Relaxed structures from a DFT study of interstitial H in amorphous In-Ga oxide (In:Ga = 2:1)

They can include metastable forms and reference structures, such as a clean host or a free molecule. Learned potentials proposed many of the starting structures, and made any amorphous part.

A periodic cell (Ga24HIn48O108, charge -1), relaxed in HSE06:
181
Lattice="13.1881 0 0 0 13.1881 0 0 0 13.1881" pbc="T T T"
In 8.311 1.008 0.234
In 2.5 1.085 0.306
O 12.062 10.521 0.274
In 0.776 11.358 0.338
O 2.814 12.055 0.308
O 7.465 7.341 0.356
O 10.524 8.215 0.54
O 10.272 12.788 0.468
H 5.048 4.621 0.552
O 2.5 6.907 0.786
Ga 4.435 11.273 0.766
O 3.218 3.07 0.922
Ga 0.655 6.942 0.93
Ga 8.766 8.511 0.926
O 8.162 10.254 0.944
In 11.78 1.007 1.066
In 10.072 4.044 1.085
O 0.665 0.379 1.212
O 11.987 3.116 1.152
O 6.41 2.023 1.362
Ga 0.317 4.042 1.443
O 7.648 4.775 1.433
O 0.396 8.661 1.566
Ga 11.779 9.256 1.584
O 9.497 2.151 1.662
O 5.59 8.407 1.842
O 7.822 13.059 1.967
O 12.963 5.777 2.06
O 3.637 0.708 2.184
In 9.461 11.812 2.163
In 6.79 6.633 2.342
Ga 6.893 3.439 2.447
In 3.612 7.64 2.421
O 5.261 11.385 2.403
In 5.815 0.261 2.501
O 4.727 5.968 2.634
O 0.697 11.249 2.592
O 8.283 8.22 2.733
O 10.123 5.225 2.802
In 6.776 9.96 2.819
O 1.271 3.622 2.924
O 3.058 9.541 2.896
O 10.938 10.44 2.859
O 10.983 0.147 2.99
In 3.27 2.799 3.021
In 1.931 12.96 3.115
O 11.59 8.034 3.167
Ga 11.545 6.212 3.376
O 5.304 3.426 3.455
In 1.041 9.292 3.473
In 9.641 1.68 3.662
O 8.46 10.75 3.839
O 7.923 3.03 3.977
O 1.931 7.28 3.959
In 9.83 8.8 4.016
In 12.193 11.899 4.013
O 6.975 5.671 4.134
In 1.33 5.238 4.238
Ga 4.983 5.23 4.345
Ga 3.903 10.269 4.344
O 0.412 0.12 4.532
O 5.74 0.628 4.515
O 2.639 1.459 4.56
O 3.195 4.415 4.644
In 8.928 4.961 4.601
O 3.127 11.886 4.568
O 5.623 9.774 4.679
O 10.542 3.249 4.764
O 12.565 5.576 4.79
O 9.936 6.798 4.998
O 8.855 0.426 5.114
O 0.126 10.263 5.111
In 6.217 2.519 5.252
O 4.653 6.807 5.442
In 4.066 0.187 5.705
In 8.998 11.546 5.737
Ga 1.176 1.21 5.811
O 2.893 9.549 5.776
O 11.081 11.814 5.871
O 5.498 4.362 6.043
In 2.795 7.478 5.975
O 9.832 9.402 6.002
Ga 11.344 2.915 6.333
O 7.214 7.99 6.439
Ga 6.317 9.538 6.365
In 1.575 11.09 6.466
O 1.595 5.779 6.568
Ga 8.849 1.191 6.747
O 12.448 1.441 6.742
O 4.559 2.003 6.663
In 3.405 3.764 6.673
O 8.225 5.342 6.748
In 12.698 6.248 6.721
In 11.787 9.95 6.723
O 7.207 11.116 6.716
O 1.556 2.75 6.81
In 6.186 6.194 6.779
O 2.139 13.083 6.841
In 9.219 7.482 6.867
O 7.28 2.075 7.05
O 12.893 8.245 7.2
O 9.861 2.587 7.356
O 12.125 4.165 7.514
O 4.822 12.485 7.56
O 9.396 12.954 7.734
O 12.962 11.399 7.839
O 10.899 6.652 7.931
O 2.953 7.687 8.026
In 11.568 12.977 8.003
In 8.318 3.789 8.139
O 5.439 9.661 8.158
Ga 6.315 11.571 8.324
In 5.621 1.704 8.415
In 0.258 2.649 8.421
O 2.396 10.669 8.431
O 3.81 4.73 8.467
Ga 3.589 9.265 8.646
O 10.95 9.481 8.646
In 2.137 5.885 8.779
O 5.926 6.549 8.828
In 3.087 12.745 8.824
O 8.659 8.201 8.872
Ga 11.376 5.123 9.029
Ga 12.094 7.989 9.006
O 13.114 6.143 9.12
O 6.594 3.386 9.331
O 6.53 0.039 9.402
O 3.809 1.467 9.444
O 9.519 4.938 9.44
O 7.831 10.949 9.441
O 12.169 1.345 9.492
In 6.7 8.274 9.645
Ga 9.57 10.137 9.627
O 1.232 12.982 9.69
O 1.491 3.623 9.765
In 0.56 10.984 9.847
In 8.672 13.025 9.773
O 8.934 1.987 9.86
Ga 9.253 6.746 9.902
O 10.554 11.969 9.861
O 0.141 8.957 9.983
In 5.25 5.096 10.193
O 3.501 8.878 10.441
O 11.873 4.108 10.515
O 4.131 11.761 10.471
O 10.911 7.226 10.565
Ga 2.851 2.459 10.698
O 2.078 6.225 10.899
O 7.785 6.76 10.923
Ga 0.091 0.646 11
In 10.699 2.455 10.957
Ga 7.646 2.826 10.986
In 0.457 4.903 11.193
In 1.537 8.16 11.241
In 5.391 0.024 11.315
O 3.877 3.887 11.324
O 6.4 9.324 11.368
O 9.517 10.029 11.489
Ga 3.473 10.402 11.5
O 12.927 12.063 11.573
O 1.46 1.708 11.71
O 6.644 4.231 11.722
O 1.638 10.175 11.836
O 8.439 12.723 11.818
O 6.699 1.572 11.937
O 4.811 6.423 11.95
In 10.883 11.614 12.03
O 4.054 1.347 12.132
O 11.841 1.254 12.128
In 7.598 10.848 12.124
O 9.111 2.931 12.326
Ga 11.117 7.043 12.387
O 12.98 6.979 12.451
In 7.935 5.541 12.584
O 10.05 5.591 12.842
In 5.511 8.126 12.808
O 5.85 11.94 12.89
In 5.207 2.91 12.977
In 3.303 5.191 12.966
O 1.161 4.641 13.104
O 4.131 9.684 13.076

A periodic cell (Ga24HIn48O108, charge -1), relaxed in r2SCAN:
181
Lattice="13.1881 0 0 0 13.1881 0 0 0 13.1881" pbc="T T T"
In 2.385 0.879 0.275
In 8.334 1.002 0.252
O 11.979 10.465 0.252
O 7.509 7.345 0.361
In 0.797 10.96 0.378
O 2.686 11.961 0.441
O 10.294 12.799 0.529
O 10.524 8.144 0.572
O 2.478 6.98 0.754
Ga 4.327 11.142 0.826
Ga 0.652 7.035 0.95
Ga 8.777 8.54 0.935
O 3.777 3.652 0.975
O 8.165 10.281 0.956
In 11.79 1.031 1.11
O 11.955 3.151 1.089
In 10.043 4.052 1.08
O 6.471 2.044 1.332
Ga 0.297 4.052 1.352
O 7.614 4.787 1.431
O 0.697 0.729 1.505
O 0.391 8.783 1.498
Ga 11.722 9.236 1.607
O 9.521 2.144 1.681
O 5.645 8.481 1.825
O 12.918 5.792 1.949
O 7.802 13.056 1.975
O 3.632 0.88 2.073
In 9.44 11.805 2.179
In 5.774 0.269 2.428
In 6.81 6.672 2.375
In 3.624 7.733 2.438
O 5.23 11.396 2.395
Ga 6.912 3.439 2.459
O 4.776 5.999 2.604
O 2.932 9.76 2.558
O 0.58 11.323 2.575
O 1.354 3.683 2.773
O 10.079 5.265 2.784
O 8.31 8.241 2.754
In 3.325 2.871 2.949
In 6.784 10.014 2.862
O 10.889 10.411 2.865
O 11.007 0.173 3.056
In 1.894 12.997 3.132
O 11.628 8.016 3.164
Ga 11.56 6.189 3.308
O 5.35 3.433 3.478
In 1.049 9.352 3.503
In 9.63 1.684 3.689
O 1.815 7.273 3.841
O 8.468 10.782 3.874
O 7.948 3.049 3.99
In 12.141 11.879 4.038
H 4.195 8.373 4.122
In 9.857 8.785 4.051
In 1.345 5.221 4.198
O 6.994 5.711 4.183
Ga 3.871 10.177 4.157
Ga 5.013 5.239 4.331
O 5.739 0.634 4.456
O 2.553 1.465 4.478
O 3.191 11.883 4.458
O 3.214 4.399 4.604
In 8.945 4.973 4.631
O 12.546 5.48 4.711
O 5.651 10.073 4.748
O 10.558 3.278 4.751
O 0.538 12.964 4.855
O 8.812 0.448 5.14
O 9.987 6.794 5.057
O 13.099 10.2 5.062
In 6.235 2.49 5.258
O 2.54 9.592 5.464
O 4.603 6.67 5.563
In 4.103 0.128 5.665
Ga 1.218 1.222 5.844
In 2.765 7.537 5.825
In 8.979 11.564 5.775
O 11.046 11.859 5.946
O 9.801 9.404 6.036
O 5.535 4.315 6.058
Ga 11.361 2.935 6.318
In 1.452 11.236 6.304
Ga 6.321 9.579 6.368
O 1.56 5.812 6.495
O 7.172 7.996 6.453
O 4.538 1.965 6.647
In 3.439 3.778 6.647
In 12.635 6.245 6.62
O 12.472 1.461 6.714
In 11.76 9.923 6.748
Ga 8.855 1.204 6.778
O 1.573 2.782 6.813
O 8.23 5.36 6.798
In 6.171 6.166 6.83
O 7.265 11.099 6.824
In 9.19 7.483 6.903
O 2.241 13.136 6.864
O 7.281 2.08 7.088
O 12.879 8.202 7.211
O 9.885 2.603 7.359
O 12.147 4.183 7.494
O 4.882 12.516 7.57
O 12.967 11.392 7.812
O 9.36 12.96 7.77
O 2.937 7.735 7.89
O 10.902 6.625 7.953
In 11.544 12.956 7.964
In 8.312 3.777 8.174
O 5.422 9.671 8.157
O 2.385 10.67 8.332
In 5.611 1.647 8.406
In 0.252 2.618 8.427
Ga 6.319 11.558 8.381
O 3.788 4.726 8.472
Ga 3.564 9.275 8.592
In 2.138 5.949 8.68
O 10.953 9.457 8.684
In 3.093 12.706 8.794
O 5.859 6.555 8.869
O 8.648 8.193 8.908
Ga 11.369 5.094 9.019
Ga 12.091 7.949 9.013
O 13.141 6.105 9.196
O 6.542 0.014 9.446
O 6.564 3.384 9.373
O 12.135 1.293 9.482
O 9.516 4.917 9.482
O 7.796 10.9 9.542
O 3.88 1.372 9.575
In 6.66 8.3 9.63
Ga 9.564 10.095 9.678
O 1.228 12.976 9.661
O 8.911 1.988 9.845
O 1.518 3.523 9.786
In 0.572 10.949 9.805
In 8.667 13.008 9.803
Ga 9.231 6.726 9.938
O 10.54 11.929 9.87
O 0.168 8.911 9.958
In 5.229 5.057 10.203
O 3.539 8.772 10.365
O 4.13 11.68 10.43
O 11.889 4.032 10.463
O 10.902 7.218 10.576
Ga 2.83 2.415 10.736
O 2.174 6.168 10.874
O 7.717 6.7 10.903
Ga 0.064 0.566 10.985
In 10.695 2.411 10.959
Ga 7.621 2.791 10.995
In 0.472 4.885 11.119
In 1.545 8.084 11.226
In 5.304 13.184 11.308
O 3.904 3.83 11.351
O 6.336 9.312 11.378
Ga 3.557 10.276 11.434
O 9.495 9.989 11.54
O 12.953 11.98 11.573
O 1.422 1.633 11.735
O 6.602 4.163 11.826
O 1.698 10.095 11.791
O 6.67 1.5 11.902
O 8.495 12.703 11.863
In 10.867 11.639 12.043
O 11.819 1.164 12.133
O 4.905 6.3 12.118
In 7.555 10.847 12.122
O 3.98 1.303 12.243
O 9.088 2.89 12.332
Ga 11.133 7.017 12.393
O 13.012 6.962 12.436
In 7.918 5.533 12.591
O 10.051 5.555 12.79
In 5.244 2.842 12.935
In 3.226 5.263 12.905
In 5.552 8.094 12.859
O 5.741 11.888 12.897
O 1.197 4.492 13.006
O 4.087 9.594 13.054

A periodic cell (Ga24HIn48O108, charge -1), relaxed in HSE06:
181
Lattice="13.1881 0 0 0 13.1881 0 0 0 13.1881" pbc="T T T"
In 8.334 1.01 0.245
In 2.395 0.818 0.286
O 12.062 10.519 0.292
O 7.498 7.331 0.369
O 2.731 11.925 0.438
O 10.511 8.201 0.53
In 0.904 10.825 0.531
O 10.313 12.798 0.521
O 2.471 6.958 0.797
Ga 4.414 11.171 0.768
Ga 8.761 8.534 0.934
O 8.159 10.273 0.939
O 3.814 3.689 0.987
Ga 0.651 7.048 0.973
In 11.829 1.004 1.101
O 11.974 3.123 1.122
In 10.078 4.039 1.088
O 6.46 2.05 1.347
Ga 0.3 4.067 1.348
O 7.585 4.795 1.437
O 0.719 0.708 1.527
O 0.386 8.785 1.566
Ga 11.708 9.258 1.601
O 9.492 2.161 1.684
O 5.638 8.473 1.823
O 12.898 5.795 1.936
O 7.804 13.061 1.949
O 3.635 0.896 2.078
In 9.433 11.81 2.159
In 6.794 6.665 2.377
O 5.272 11.415 2.355
In 5.789 0.286 2.452
Ga 6.91 3.445 2.472
In 3.625 7.733 2.454
O 4.77 6.015 2.641
O 2.918 9.734 2.575
O 0.622 11.318 2.637
O 8.291 8.242 2.749
O 1.381 3.733 2.76
O 10.09 5.23 2.796
In 3.328 2.885 2.944
In 6.775 10.004 2.853
O 10.876 10.422 2.861
O 11.019 0.179 3.043
O 11.567 8.002 3.127
In 1.906 13.015 3.161
Ga 11.554 6.181 3.313
O 5.344 3.435 3.493
In 1.058 9.345 3.567
In 9.645 1.693 3.68
O 8.449 10.792 3.845
O 1.804 7.275 3.859
O 7.943 3.044 4
In 9.838 8.773 4.036
In 12.134 11.885 4.041
In 1.355 5.231 4.218
O 6.994 5.692 4.169
H 4.157 8.354 4.165
Ga 3.859 10.196 4.153
Ga 5.014 5.237 4.352
O 3.244 11.917 4.428
O 5.736 0.655 4.469
O 2.541 1.474 4.474
O 3.208 4.392 4.629
In 8.933 4.963 4.625
O 12.56 5.515 4.721
O 5.638 10.044 4.733
O 10.56 3.266 4.759
O 0.54 12.948 4.876
O 9.951 6.783 5.046
O 8.82 0.452 5.119
O 13.066 10.204 5.071
In 6.229 2.505 5.267
O 2.502 9.628 5.445
O 4.611 6.648 5.595
In 4.116 0.13 5.681
In 8.959 11.567 5.736
Ga 1.232 1.214 5.846
In 2.802 7.565 5.796
O 11.012 11.853 5.928
O 9.78 9.39 6.005
O 5.529 4.31 6.078
Ga 11.356 2.926 6.327
In 1.413 11.249 6.315
Ga 6.316 9.566 6.36
O 1.57 5.859 6.491
O 7.152 7.982 6.453
In 12.657 6.245 6.642
O 12.464 1.451 6.716
O 4.535 1.963 6.672
In 3.438 3.774 6.664
In 11.719 9.926 6.731
Ga 8.841 1.205 6.756
O 1.577 2.769 6.816
O 8.211 5.341 6.801
O 7.262 11.09 6.796
In 6.17 6.156 6.86
In 9.177 7.465 6.885
O 2.258 13.122 6.85
O 7.272 2.077 7.086
O 12.832 8.213 7.2
O 9.865 2.6 7.343
O 12.158 4.16 7.5
O 4.883 12.505 7.574
O 12.924 11.404 7.785
O 9.343 12.978 7.763
O 10.907 6.609 7.946
O 2.962 7.786 7.851
In 11.512 12.971 7.96
In 8.316 3.771 8.176
O 5.428 9.681 8.162
O 2.367 10.685 8.322
In 5.624 1.645 8.412
In 0.26 2.586 8.413
Ga 6.339 11.548 8.363
O 3.742 4.741 8.479
Ga 3.569 9.31 8.6
In 2.156 6.035 8.65
O 10.907 9.457 8.661
In 3.098 12.704 8.793
O 5.85 6.533 8.898
O 8.633 8.102 8.864
Ga 11.393 5.085 9.015
Ga 12.06 7.962 8.992
O 13.164 6.095 9.152
O 6.54 0.003 9.439
O 6.571 3.379 9.375
O 12.12 1.306 9.473
O 9.54 4.894 9.464
O 7.818 10.91 9.524
O 3.924 1.341 9.612
In 6.7 8.254 9.644
O 1.222 13.003 9.598
Ga 9.602 10.197 9.678
In 0.542 10.969 9.742
O 1.513 3.412 9.813
O 10.522 11.967 9.842
In 8.66 13.039 9.805
O 8.921 1.998 9.862
Ga 9.253 6.695 9.922
O 0.15 8.934 9.917
In 5.207 5.041 10.22
O 3.462 8.802 10.359
O 11.895 4.053 10.486
O 4.057 11.697 10.474
O 10.916 7.202 10.572
Ga 2.844 2.365 10.772
O 2.139 6.185 10.841
O 7.765 6.676 10.922
Ga 0.061 0.555 10.952
In 10.709 2.417 10.965
Ga 7.623 2.799 11.004
In 0.528 4.82 11.07
In 1.463 8.08 11.215
In 5.289 0.012 11.284
O 3.887 3.823 11.362
O 6.408 9.276 11.379
O 12.898 11.965 11.426
O 9.538 10.046 11.53
Ga 3.478 10.278 11.456
O 1.446 1.548 11.754
O 6.6 4.171 11.833
O 6.663 1.511 11.902
O 1.656 10.036 11.885
O 8.494 12.724 11.856
O 11.842 1.174 12.131
O 4.869 6.316 12.107
In 7.586 10.856 12.104
In 10.915 11.638 12.055
O 3.988 1.305 12.273
O 9.099 2.898 12.329
Ga 11.138 7.025 12.394
O 13.013 7.037 12.469
In 7.935 5.521 12.61
O 10.063 5.567 12.834
In 5.56 8.091 12.847
O 5.783 11.897 12.833
In 5.248 2.845 12.947
In 3.222 5.267 12.923
O 1.188 4.504 12.99
O 4.135 9.612 13.035

A periodic cell (Ga24HIn48O108, charge -1), relaxed in r2SCAN:
181
Lattice="13.1881 0 0 0 13.1881 0 0 0 13.1881" pbc="T T T"
In 2.508 0.843 0.181
In 8.331 0.955 0.181
O 7.612 7.311 0.272
O 11.919 10.626 0.301
O 2.84 11.935 0.342
O 10.565 8.191 0.406
In 0.724 11.222 0.407
O 10.259 12.932 0.456
Ga 4.489 11.157 0.736
O 2.437 6.92 0.76
Ga 0.626 7.042 0.918
Ga 8.85 8.495 0.917
O 8.231 10.248 0.882
In 11.9 0.93 1.029
O 3.726 3.612 0.962
In 10.109 4.002 1.135
O 0.741 0.412 1.275
O 11.949 3.014 1.323
O 6.409 1.996 1.378
Ga 0.298 4.002 1.387
O 7.631 4.794 1.506
Ga 11.691 9.244 1.532
O 0.319 8.723 1.573
O 5.657 8.406 1.73
O 9.087 2.341 1.823
O 12.876 5.756 1.835
O 7.774 13.007 1.871
O 3.605 0.9 2.06
In 9.442 11.828 2.088
In 6.849 6.644 2.258
In 3.667 7.626 2.336
O 5.258 11.387 2.38
In 5.792 0.263 2.473
Ga 7.182 3.282 2.471
O 0.693 11.267 2.592
O 4.839 5.998 2.663
O 8.355 8.241 2.704
O 3.117 9.576 2.691
In 6.828 9.941 2.701
O 1.361 3.705 2.816
O 10.099 5.263 2.813
O 10.866 10.441 2.754
In 3.397 2.925 2.943
O 11.033 0.135 2.984
O 11.361 8.022 3.027
Ga 11.595 6.244 3.124
In 1.899 13.038 3.114
O 5.503 3.501 3.47
In 1.151 9.321 3.458
In 9.78 1.703 3.677
O 1.94 7.283 3.808
O 8.371 10.881 3.774
In 12.122 11.741 3.969
In 9.814 9.046 4.147
Ga 3.973 10.335 4.143
O 8.07 3.126 4.16
In 1.331 5.248 4.268
O 7.088 5.977 4.252
Ga 5.035 5.293 4.399
O 3.263 11.982 4.388
O 5.761 0.674 4.487
O 2.509 1.483 4.466
O 5.627 9.629 4.476
O 10.932 3.133 4.633
O 3.237 4.414 4.56
O 12.501 5.643 4.616
O 0.432 12.979 4.747
In 9.291 4.862 4.772
H 7.214 6.788 4.772
O 0.016 10.139 5.042
O 8.839 0.551 5.118
In 6.275 2.575 5.274
O 10.607 10.981 5.433
O 4.544 6.794 5.463
O 8.232 8.582 5.54
O 2.715 9.656 5.457
In 4.06 0.23 5.668
In 8.709 11.743 5.682
Ga 1.115 1.19 5.804
O 10.821 8.012 5.76
In 2.711 7.607 5.892
O 5.559 4.425 6.038
Ga 6.618 9.34 6.001
Ga 11.446 2.967 6.341
In 1.423 11.193 6.303
O 1.42 5.957 6.416
In 12.485 6.573 6.458
O 4.573 2.038 6.617
In 3.379 3.731 6.55
O 6.994 11.086 6.622
O 12.467 1.419 6.746
O 1.528 2.776 6.722
In 11.749 9.735 6.694
Ga 8.906 1.29 6.787
In 9.111 7.152 6.837
O 2.164 13.118 6.794
O 7.278 2.067 7.128
O 9.824 2.792 7.206
In 5.494 6.178 7.316
O 6.152 8.197 7.28
O 12.235 4.197 7.505
O 13.087 8.29 7.459
O 7.66 5.751 7.561
O 12.775 11.423 7.604
O 4.775 12.66 7.573
O 9.513 12.961 7.609
O 2.962 7.829 7.938
O 10.945 6.599 7.995
O 3.762 4.965 8.115
In 8.202 3.853 8.163
In 11.68 13.135 8.173
Ga 6.18 11.546 8.273
In 5.588 1.609 8.41
In 0.355 2.721 8.426
O 2.182 10.736 8.353
O 10.886 9.46 8.614
In 2.12 6.043 8.73
Ga 3.438 9.4 8.724
O 5.149 10.116 8.832
In 2.94 12.769 8.806
O 8.568 8.095 8.931
Ga 11.454 5.089 9.01
Ga 12.047 7.96 9.087
O 13.177 6.193 9.334
O 7.919 10.893 9.271
O 3.766 1.458 9.439
O 9.607 4.777 9.432
O 5.306 6.751 9.358
In 6.46 8.479 9.355
O 0.914 13.087 9.393
O 6.519 13.114 9.426
O 12.15 1.585 9.511
O 6.546 3.334 9.463
Ga 9.383 9.736 9.582
In 0.325 11.011 9.66
In 8.733 12.893 9.685
O 8.927 1.89 9.804
O 1.619 3.663 9.756
Ga 9.092 6.536 9.854
O 10.793 12.274 9.902
O 13.113 9.051 10.163
O 10.734 7.194 10.55
O 3.204 8.936 10.472
O 11.895 4.144 10.56
In 5.563 5.166 10.579
Ga 2.905 2.513 10.702
O 3.673 11.918 10.658
O 7.608 6.225 10.822
In 10.698 2.475 10.906
Ga 0.073 0.659 10.963
Ga 7.642 2.669 10.977
O 2.199 6.215 10.959
In 0.491 4.936 11.156
O 3.985 3.895 11.341
In 1.388 8.108 11.271
O 6.641 9.161 11.312
In 5.31 13.111 11.265
O 9.581 10.025 11.391
O 1.531 1.613 11.644
Ga 3.236 10.405 11.61
O 13.068 12.056 11.583
O 8.588 12.622 11.759
O 6.719 1.384 11.918
O 6.697 3.993 12.006
In 10.873 11.681 11.959
O 11.907 1.295 12.126
In 7.646 10.799 12.062
O 4.067 1.345 12.152
O 1.545 9.938 12.207
O 9.14 2.821 12.33
Ga 11.114 6.967 12.319
O 12.988 6.924 12.409
O 5.02 6.199 12.46
In 8.029 5.421 12.665
In 5.633 8.107 12.741
O 5.868 11.854 12.819
In 3.189 5.235 12.886
O 10.138 5.48 12.852
In 5.266 2.814 13.002
O 1.174 4.38 13.019
O 4.209 9.62 12.984

A periodic cell (Ga24HIn48O108, charge -1), relaxed in HSE06:
181
Lattice="13.1881 0 0 0 13.1881 0 0 0 13.1881" pbc="T T T"
In 2.528 0.795 0.154
In 8.359 0.936 0.176
O 7.597 7.3 0.285
O 11.918 10.626 0.313
O 2.888 11.905 0.271
O 10.543 8.212 0.375
In 0.709 11.243 0.424
O 10.276 12.916 0.438
Ga 4.545 11.163 0.71
O 2.425 6.909 0.776
Ga 0.617 7.05 0.92
Ga 8.836 8.481 0.926
O 8.235 10.238 0.88
In 11.913 0.911 1.013
O 3.754 3.642 0.971
In 10.143 3.959 1.107
O 0.737 0.323 1.203
O 11.982 2.989 1.313
O 6.387 1.992 1.413
Ga 0.309 4.011 1.376
O 7.585 4.803 1.519
Ga 11.671 9.239 1.532
O 0.283 8.696 1.639
O 5.647 8.407 1.731
O 9.089 2.341 1.818
O 12.866 5.753 1.816
O 7.807 13.016 1.873
O 3.556 0.91 2.04
In 9.459 11.816 2.076
In 6.815 6.646 2.266
In 3.652 7.636 2.331
O 5.309 11.409 2.342
In 5.83 0.262 2.499
Ga 7.159 3.295 2.482
O 0.718 11.268 2.601
O 4.813 6.02 2.685
O 8.32 8.242 2.706
O 3.132 9.572 2.733
In 6.826 9.934 2.705
O 1.372 3.741 2.809
O 10.118 5.19 2.795
O 10.883 10.444 2.776
In 3.39 2.937 2.94
O 11.003 0.128 2.958
O 11.251 7.986 2.974
Ga 11.575 6.228 3.093
In 1.915 13.051 3.113
O 5.479 3.505 3.486
In 1.164 9.35 3.469
In 9.766 1.691 3.666
O 1.942 7.313 3.827
O 8.383 10.866 3.77
In 12.133 11.775 3.968
In 9.791 9.042 4.135
O 8.052 3.119 4.157
O 7.054 5.967 4.244
Ga 3.974 10.33 4.186
In 1.329 5.284 4.261
Ga 5.016 5.295 4.407
O 3.302 11.994 4.356
O 5.76 0.686 4.494
O 2.564 1.49 4.484
O 5.645 9.659 4.491
O 3.212 4.423 4.575
O 12.501 5.686 4.593
O 0.368 13.159 4.591
O 10.9 3.104 4.658
In 9.313 4.831 4.751
H 7.203 6.76 4.775
O 8.834 0.556 5.124
O 0.046 10.206 5.058
In 6.261 2.583 5.28
O 10.622 11.046 5.444
O 4.542 6.791 5.48
O 2.737 9.658 5.5
O 8.241 8.559 5.552
In 4.055 0.228 5.668
O 10.832 8.067 5.738
In 8.708 11.752 5.663
Ga 1.12 1.177 5.784
In 2.728 7.607 5.907
O 5.532 4.415 6.044
Ga 6.636 9.328 6.012
Ga 11.431 2.937 6.363
O 1.384 6.013 6.395
In 12.485 6.659 6.406
In 1.432 11.11 6.401
In 3.372 3.707 6.542
O 4.572 2.026 6.636
O 7.022 11.075 6.633
O 1.537 2.73 6.74
In 11.714 9.778 6.699
Ga 8.885 1.296 6.79
O 12.451 1.398 6.765
In 9.135 7.082 6.78
O 2.13 13.057 6.755
O 7.264 2.08 7.13
O 9.796 2.798 7.205
In 5.493 6.165 7.315
O 6.131 8.194 7.282
O 13.074 8.351 7.441
O 12.235 4.15 7.521
O 7.65 5.736 7.537
O 12.763 11.433 7.636
O 4.759 12.638 7.568
O 9.504 12.985 7.623
O 10.976 6.609 7.946
O 2.942 7.855 7.956
O 3.703 4.993 8.064
In 8.197 3.862 8.172
In 11.658 13.142 8.181
Ga 6.182 11.54 8.275
In 5.594 1.615 8.419
In 0.358 2.708 8.425
O 2.186 10.734 8.392
O 10.869 9.46 8.608
In 2.101 6.075 8.723
Ga 3.446 9.405 8.767
O 5.161 10.103 8.841
In 2.95 12.772 8.81
O 8.556 8.082 8.938
Ga 11.47 5.1 8.98
Ga 12.049 7.977 9.068
O 13.176 6.203 9.312
In 6.458 8.457 9.348
O 7.921 10.906 9.274
O 3.775 1.46 9.438
O 9.623 4.808 9.38
O 5.338 6.709 9.354
O 0.947 13.075 9.41
O 6.513 13.12 9.418
O 12.177 1.571 9.52
O 6.569 3.323 9.483
Ga 9.364 9.724 9.571
In 0.316 11.024 9.665
In 8.736 12.893 9.696
O 8.947 1.886 9.835
O 1.604 3.636 9.771
Ga 9.094 6.537 9.858
O 10.791 12.292 9.91
O 13.119 9.064 10.149
O 11.889 4.159 10.549
O 10.74 7.186 10.539
O 3.167 8.976 10.508
In 5.586 5.164 10.616
Ga 2.912 2.514 10.703
O 3.687 11.917 10.655
O 7.637 6.177 10.844
In 10.725 2.47 10.904
O 2.167 6.234 10.944
Ga 0.088 0.651 10.967
Ga 7.658 2.662 11
In 0.492 4.932 11.137
O 3.986 3.901 11.344
In 1.369 8.125 11.277
O 6.669 9.127 11.307
In 5.324 13.113 11.261
O 9.588 10.03 11.372
O 1.559 1.588 11.648
O 13.059 12.043 11.571
Ga 3.201 10.442 11.664
O 8.587 12.605 11.758
O 6.742 1.378 11.943
In 10.877 11.661 11.95
O 6.705 3.981 12.034
O 11.93 1.306 12.125
In 7.663 10.777 12.051
O 4.094 1.347 12.155
O 9.172 2.813 12.337
Ga 11.106 6.968 12.313
O 1.532 9.911 12.284
O 4.997 6.219 12.446
O 12.979 6.946 12.417
In 8.033 5.414 12.699
In 5.636 8.11 12.742
O 5.901 11.835 12.771
In 3.186 5.236 12.885
O 10.135 5.483 12.877
In 5.27 2.808 13.022
O 1.174 4.392 13.002
O 4.234 9.624 12.981
